Relaxed crystal structures

KO (I4/mmm), relaxed in r2SCAN+U:
{"group": "I4/mmm", "cell": {"a": 3.977, "c": 5.27}, "sites": [["K", "2a", 0, 0, 0], ["O", "2b", 0, 0, 0.5]]}

CsO (I4/mmm), relaxed in r2SCAN+U:
{"group": "I4/mmm", "cell": {"a": 4.549, "c": 5.5}, "sites": [["Cs", "2a", 0, 0, 0], ["O", "2b", 0, 0, 0.5]]}

Cs13Fe4O17 (I4), relaxed in r2SCAN+U:
{"group": "I4", "cell": {"a": 16.076, "c": 6.138}, "sites": [["Cs", "2a", 0, 0, 0.48], ["Cs", "8c", 0.1554, 0.0777, -0.0368], ["Cs", "8c", 0.2735, 0.1711, 0.4734], ["Cs", "8c", 1.0009, 0.3775, -0.0406], ["Fe", "8c", 0.0805, 0.2731, 0.4479], ["O", "8c", 0.1708, 0.3276, 0.488], ["O", "8c", 0.0062, 0.3516, 0.4616], ["O", "8c", 0.0752, 0.1885, 0.6165], ["O", "8c", 0.0858, 0.2289, 0.1967], ["O", "2a", 0, 0, 0.0245]]}

LiFe5O8 (R3m), relaxed in HSE06:
{"group": "R3m", "cell": {"a": 5.921, "c": 28.819}, "sites": [["Li", "3a", 0, 0, 0], ["Li", "3a", 0, 0, 0.1905], ["Fe", "3a", 0, 0, 0.5045], ["Fe", "3a", 0, 0, 0.3108], ["Fe", "3a", 0, 0, 0.6905], ["Fe", "3a", 0, 0, 0.8134], ["Fe", "9b", 0.5, 0.5, 0.252], ["Fe", "9b", 0.4963, 0.5037, 0.75], ["O", "3a", 0, 0, 0.1195], ["O", "3a", 0, 0, 0.3786], ["O", "3a", 0, 0, 0.6254], ["O", "3a", 0, 0, 0.8788], ["O", "9b", 0.182, 0.818, 0.2123], ["O", "9b", 0.8277, 0.1723, 0.2897], ["O", "9b", 0.1707, 0.8293, 0.7129], ["O", "9b", 0.8245, 0.1755, 0.7916]]}
